Relaxed structures from a DFT study of TiCl4 adsorbed on fluorinated β-Ga2O3(010), with 2.9 terminal F and 8.7 bridging F per nm²

They can include metastable forms and reference structures, such as a clean host or a free molecule. Learned potentials proposed many of the starting structures, and made any amorphous part.

A slab (Cl4F32Ga48O56Ti), relaxed in r2SCAN+rVV10 with the first 48 atoms held:
141
Lattice="11.595 0 0 -2.9132 11.8541 0 0 0 31" pbc="T T F"
F 0.421 1.846 5.002
F 6.207 1.847 5.006
F 2.45 10.017 5.001
F 8.243 10.016 5
F 1.438 5.93 5.186
F 7.235 5.929 5.186
F 4.337 5.929 5.371
F 10.134 5.93 5.371
Ga 0.072 5.023 6.224
Ga 5.868 5.022 6.224
Ga 2.802 6.839 6.224
Ga 8.6 6.838 6.224
F 1.545 0.019 6.572
F 7.342 0.02 6.572
Ga 1.179 1.976 6.566
Ga 6.975 1.976 6.567
O 1.456 3.825 6.609
F 4.438 3.794 6.647
O 7.253 3.825 6.608
F 10.237 3.793 6.646
O 1.418 8.035 6.608
O 7.216 8.034 6.609
F -1.565 8.067 6.646
F 4.232 8.066 6.645
Ga 1.692 9.885 6.566
Ga 7.489 9.884 6.566
F 1.327 11.842 6.574
F 7.125 11.844 6.573
O 0.003 5.939 7.832
O 2.871 5.923 7.832
O 5.801 5.938 7.832
O 8.669 5.922 7.832
O 2.711 2.022 7.922
O 8.508 2.022 7.923
Ga 2.882 4.02 7.894
Ga 8.68 4.019 7.893
Ga -0.009 7.841 7.893
Ga 5.79 7.84 7.894
O 0.161 9.838 7.921
O 5.959 9.839 7.92
Ga 4.268 1.071 8.055
Ga 10.066 1.071 8.054
O 0.104 1.823 8.086
O 5.9 1.823 8.087
O 2.77 10.037 8.085
O 8.567 10.038 8.085
Ga -1.396 10.79 8.053
Ga 4.402 10.79 8.053
Ga -0.034 4.85 9.323
Ga 5.763 4.845 9.316
Ga 2.915 7.011 9.321
Ga 8.704 7.016 9.317
O 4.157 3.967 9.373
O 9.956 3.97 9.375
O -1.282 7.888 9.376
O 4.514 7.901 9.373
O 1.535 3.844 9.47
O 7.338 3.847 9.469
O 1.337 8.006 9.468
O 7.136 8.023 9.47
O 4.266 0.058 9.587
O 10.065 0.077 9.609
Ga 1.333 1.853 9.566
Ga 7.141 1.858 9.562
Ga 1.533 10.001 9.559
Ga 7.328 10.018 9.566
O -1.388 11.797 9.585
O 4.407 11.802 9.583
O 5.854 5.885 10.844
Ga 2.975 4.07 10.887
Ga 8.787 4.079 10.89
O 0.06 5.853 10.875
O 2.808 5.984 10.858
O 8.602 5.996 10.859
Ga -0.099 7.77 10.886
Ga 5.691 7.801 10.891
O 2.791 2.08 10.981
O 8.591 2.083 10.999
O 0.09 9.767 10.981
O 5.885 9.791 10.989
Ga 4.365 1.079 11.129
O 0.17 1.956 11.092
O 5.97 1.96 11.078
O 2.709 9.891 11.073
O 8.491 9.925 11.088
Ga -1.481 10.771 11.123
Ga 4.308 10.781 11.123
Ga 10.161 1.071 11.185
O 4.212 4.111 12.362
O 9.976 4.133 12.404
Ga 0.036 4.832 12.409
Ga 5.831 4.876 12.369
Ga 2.819 6.985 12.395
Ga 8.617 7.033 12.373
O -1.334 7.746 12.36
O 4.448 7.743 12.366
O 1.61 3.904 12.536
O 7.383 3.924 12.491
O 1.268 7.942 12.523
O 7.053 7.958 12.518
O 7.261 0.012 12.614
Ga 1.458 1.894 12.563
Ga 7.254 1.908 12.558
Ga 1.435 9.939 12.552
Ga 7.234 9.982 12.59
O -1.416 11.847 12.613
O 1.429 11.84 12.616
O 10.133 0.034 12.722
F -0.055 2.125 13.818
O 2.889 2.101 13.84
F 5.699 2.141 13.801
F 2.989 9.708 13.808
O 5.798 9.746 13.844
F 8.806 9.665 13.765
O 8.67 2.151 13.869
Ga 3.14 3.949 13.881
Ga 8.793 4.011 13.878
F 0.123 5.94 13.874
F 2.8 5.914 13.883
F 5.897 5.946 13.856
F 8.629 5.968 13.882
Ga -0.256 7.884 13.876
Ga 5.533 7.905 13.875
O 0.029 9.726 13.858
Ga 4.274 0.904 14.223
Ga -1.347 10.921 14.218
Ga 4.407 10.942 14.215
Ga 10.072 0.981 14.365
F 5.79 0.001 15.077
F -2.791 11.75 15.083
F 10.07 4.16 15.27
F 0.039 11.841 15.263
F 5.696 11.844 15.265
F 3.883 4.092 15.457
F -0.998 7.716 15.453
F 4.837 7.739 15.468
Cl 7.367 4.194 15.911
Cl 10.433 1.752 16.713
Ti 9.311 3.73 17.067
Cl -1.148 5.333 17.956
Cl 8.207 2.99 18.8

A slab (Cl4F32Ga48O56Ti), relaxed in r2SCAN+rVV10 with the first 48 atoms held:
141
Lattice="11.595 0 0 -2.9132 11.8541 0 0 0 31" pbc="T T F"
F 0.421 1.846 5.002
F 6.207 1.847 5.006
F 2.45 10.017 5.001
F 8.243 10.016 5
F 1.438 5.93 5.186
F 7.235 5.929 5.186
F 4.337 5.929 5.371
F 10.134 5.93 5.371
Ga 0.072 5.023 6.224
Ga 5.868 5.022 6.224
Ga 2.802 6.839 6.224
Ga 8.6 6.838 6.224
F 1.545 0.019 6.572
F 7.342 0.02 6.572
Ga 1.179 1.976 6.566
Ga 6.975 1.976 6.567
O 1.456 3.825 6.609
F 4.438 3.794 6.647
O 7.253 3.825 6.608
F 10.237 3.793 6.646
O 1.418 8.035 6.608
O 7.216 8.034 6.609
F -1.565 8.067 6.646
F 4.232 8.066 6.645
Ga 1.692 9.885 6.566
Ga 7.489 9.884 6.566
F 1.327 11.842 6.574
F 7.125 11.844 6.573
O 0.003 5.939 7.832
O 2.871 5.923 7.832
O 5.801 5.938 7.832
O 8.669 5.922 7.832
O 2.711 2.022 7.922
O 8.508 2.022 7.923
Ga 2.882 4.02 7.894
Ga 8.68 4.019 7.893
Ga -0.009 7.841 7.893
Ga 5.79 7.84 7.894
O 0.161 9.838 7.921
O 5.959 9.839 7.92
Ga 4.268 1.071 8.055
Ga 10.066 1.071 8.054
O 0.104 1.823 8.086
O 5.9 1.823 8.087
O 2.77 10.037 8.085
O 8.567 10.038 8.085
Ga -1.396 10.79 8.053
Ga 4.402 10.79 8.053
Ga -0.034 4.85 9.323
Ga 5.763 4.845 9.316
Ga 2.915 7.011 9.321
Ga 8.704 7.016 9.317
O 4.157 3.967 9.373
O 9.956 3.97 9.375
O -1.282 7.888 9.376
O 4.515 7.901 9.373
O 1.535 3.844 9.47
O 7.338 3.847 9.469
O 1.337 8.006 9.468
O 7.136 8.023 9.47
O 4.267 0.058 9.587
O 10.065 0.077 9.609
Ga 1.333 1.853 9.566
Ga 7.141 1.858 9.563
Ga 1.533 10.001 9.559
Ga 7.328 10.018 9.566
O -1.388 11.797 9.585
O 4.407 11.802 9.583
O 5.854 5.884 10.844
Ga 2.975 4.07 10.887
Ga 8.787 4.079 10.89
O 0.061 5.853 10.875
O 2.808 5.984 10.858
O 8.603 5.996 10.859
Ga -0.099 7.77 10.886
Ga 5.691 7.801 10.891
O 2.791 2.08 10.981
O 8.591 2.083 10.999
O 0.09 9.767 10.981
O 5.885 9.791 10.989
Ga 4.365 1.079 11.129
O 0.171 1.956 11.092
O 5.97 1.96 11.079
O 2.71 9.891 11.073
O 8.492 9.925 11.088
Ga -1.481 10.771 11.123
Ga 4.308 10.781 11.123
Ga 10.161 1.071 11.185
O 4.213 4.111 12.362
O 9.977 4.133 12.404
Ga 0.036 4.832 12.409
Ga 5.831 4.876 12.369
Ga 2.819 6.985 12.395
Ga 8.617 7.033 12.373
O -1.333 7.746 12.36
O 4.448 7.743 12.366
O 1.61 3.904 12.536
O 7.384 3.924 12.491
O 1.268 7.942 12.523
O 7.053 7.958 12.518
O 7.261 0.012 12.614
Ga 1.459 1.894 12.563
Ga 7.255 1.908 12.558
Ga 1.436 9.939 12.552
Ga 7.235 9.982 12.59
O -1.416 11.847 12.613
O 1.429 11.84 12.616
O 10.134 0.034 12.722
F -0.055 2.125 13.818
O 2.89 2.101 13.841
F 5.699 2.141 13.801
F 2.989 9.708 13.808
O 5.799 9.746 13.844
F 8.806 9.665 13.765
O 8.67 2.151 13.869
Ga 3.141 3.949 13.881
Ga 8.793 4.011 13.878
F 0.123 5.94 13.874
F 2.8 5.914 13.884
F 5.897 5.945 13.856
F 8.63 5.968 13.882
Ga -0.256 7.884 13.876
Ga 5.534 7.905 13.876
O 0.029 9.726 13.858
Ga 4.275 0.904 14.223
Ga -1.347 10.921 14.218
Ga 4.408 10.942 14.215
Ga 10.072 0.981 14.366
F 5.79 0.001 15.077
F -2.79 11.75 15.083
F 10.073 4.159 15.268
F 0.039 11.841 15.263
F 5.697 11.844 15.265
F 3.883 4.092 15.457
F -0.998 7.716 15.453
F 4.838 7.739 15.468
Cl 7.371 4.196 15.913
Cl 10.434 1.753 16.714
Ti 9.317 3.732 17.067
Cl -1.137 5.333 17.952
Cl 8.215 2.998 18.805

A slab (Cl4F32Ga48O56Ti), relaxed in r2SCAN+rVV10 with the first 48 atoms held:
141
Lattice="11.595 0 0 -2.9132 11.8541 0 0 0 31" pbc="T T F"
F 0.421 1.846 5.002
F 6.207 1.847 5.006
F 2.45 10.017 5.001
F 8.243 10.016 5
F 1.438 5.93 5.186
F 7.235 5.929 5.186
F 4.337 5.929 5.371
F 10.134 5.93 5.371
Ga 0.072 5.023 6.224
Ga 5.868 5.022 6.224
Ga 2.802 6.839 6.224
Ga 8.6 6.838 6.224
F 1.545 0.019 6.572
F 7.342 0.02 6.572
Ga 1.179 1.976 6.566
Ga 6.975 1.976 6.567
O 1.456 3.825 6.609
F 4.438 3.794 6.647
O 7.253 3.825 6.608
F 10.237 3.793 6.646
O 1.418 8.035 6.608
O 7.216 8.034 6.609
F -1.565 8.067 6.646
F 4.232 8.066 6.645
Ga 1.692 9.885 6.566
Ga 7.489 9.884 6.566
F 1.327 11.842 6.574
F 7.125 11.844 6.573
O 0.003 5.939 7.832
O 2.871 5.923 7.832
O 5.801 5.938 7.832
O 8.669 5.922 7.832
O 2.711 2.022 7.922
O 8.508 2.022 7.923
Ga 2.882 4.02 7.894
Ga 8.68 4.019 7.893
Ga -0.009 7.841 7.893
Ga 5.79 7.84 7.894
O 0.161 9.838 7.921
O 5.959 9.839 7.92
Ga 4.268 1.071 8.055
Ga 10.066 1.071 8.054
O 0.104 1.823 8.086
O 5.9 1.823 8.087
O 2.77 10.037 8.085
O 8.567 10.038 8.085
Ga -1.396 10.79 8.053
Ga 4.402 10.79 8.053
Ga -0.034 4.849 9.32
Ga 5.764 4.85 9.321
Ga 2.91 7.01 9.327
Ga 8.703 7.012 9.321
O 4.157 3.973 9.375
O 9.958 3.966 9.371
O -1.284 7.89 9.375
O 4.517 7.888 9.385
O 1.539 3.85 9.471
O 7.337 3.848 9.469
O 1.335 8.011 9.47
O 7.132 8.013 9.467
O 4.266 0.059 9.589
O 10.06 0.059 9.586
Ga 1.343 1.856 9.561
Ga 7.14 1.857 9.561
Ga 1.533 10.001 9.56
Ga 7.329 10 9.56
O -1.389 11.798 9.589
O 4.403 11.799 9.588
Ga 2.985 4.08 10.893
Ga 8.786 4.075 10.888
O 0.07 5.87 10.861
O 5.865 5.867 10.864
O 2.817 5.997 10.876
O 8.614 5.987 10.861
Ga -0.111 7.781 10.891
Ga 5.688 7.782 10.911
O 2.791 2.083 10.982
O 8.587 2.083 10.98
O 0.082 9.774 10.984
O 5.875 9.779 10.986
Ga 4.363 1.084 11.129
Ga 10.159 1.08 11.126
O 0.171 1.957 11.078
O 5.968 1.964 11.079
O 2.703 9.89 11.08
O 8.499 9.902 11.077
Ga -1.491 10.779 11.133
Ga 4.303 10.779 11.13
O 4.224 4.106 12.368
O 10.027 4.102 12.36
Ga 0.063 4.854 12.39
Ga 5.856 4.853 12.391
Ga 2.838 7.011 12.412
Ga 8.62 7.003 12.394
O -1.34 7.744 12.376
O 4.487 7.719 12.428
O 1.619 3.902 12.525
O 7.414 3.907 12.528
O 1.268 7.949 12.539
O 7.062 7.95 12.487
O 1.459 0.01 12.627
O 7.252 0.012 12.622
Ga 1.449 1.909 12.558
Ga 7.245 1.913 12.558
Ga 1.414 9.949 12.556
Ga 7.213 9.947 12.555
O 1.41 11.85 12.62
O 7.205 11.847 12.618
F -0.11 2.147 13.803
F 5.685 2.137 13.809
O 8.672 2.111 13.839
O -0.012 9.75 13.843
F 2.962 9.733 13.798
F 8.773 9.725 13.797
O 2.872 2.107 13.853
Ga 3.145 3.952 13.883
Ga 8.948 3.958 13.879
F 0.088 5.925 13.871
F 2.76 5.902 13.876
F 5.88 5.906 13.897
F 8.591 5.907 13.863
Ga -0.251 7.894 13.888
Ga 5.627 7.87 13.941
O 5.779 9.744 13.854
Ga 4.255 0.906 14.229
Ga 10.056 0.917 14.22
Ga -1.395 10.944 14.236
Ga 4.399 10.948 14.227
F 5.787 0.003 15.088
F 11.581 0.013 15.076
F 8.692 0.009 15.249
F 2.89 -0.001 15.27
F 7.136 7.851 15.268
F 3.898 4.115 15.451
F 9.669 4.093 15.462
F -0.904 7.723 15.493
Cl 4.41 7.759 15.836
Ti 6.683 8.451 17.009
Cl 8.648 9.376 17.267
Cl 5.454 10.075 17.838
Cl 6.675 6.797 18.389
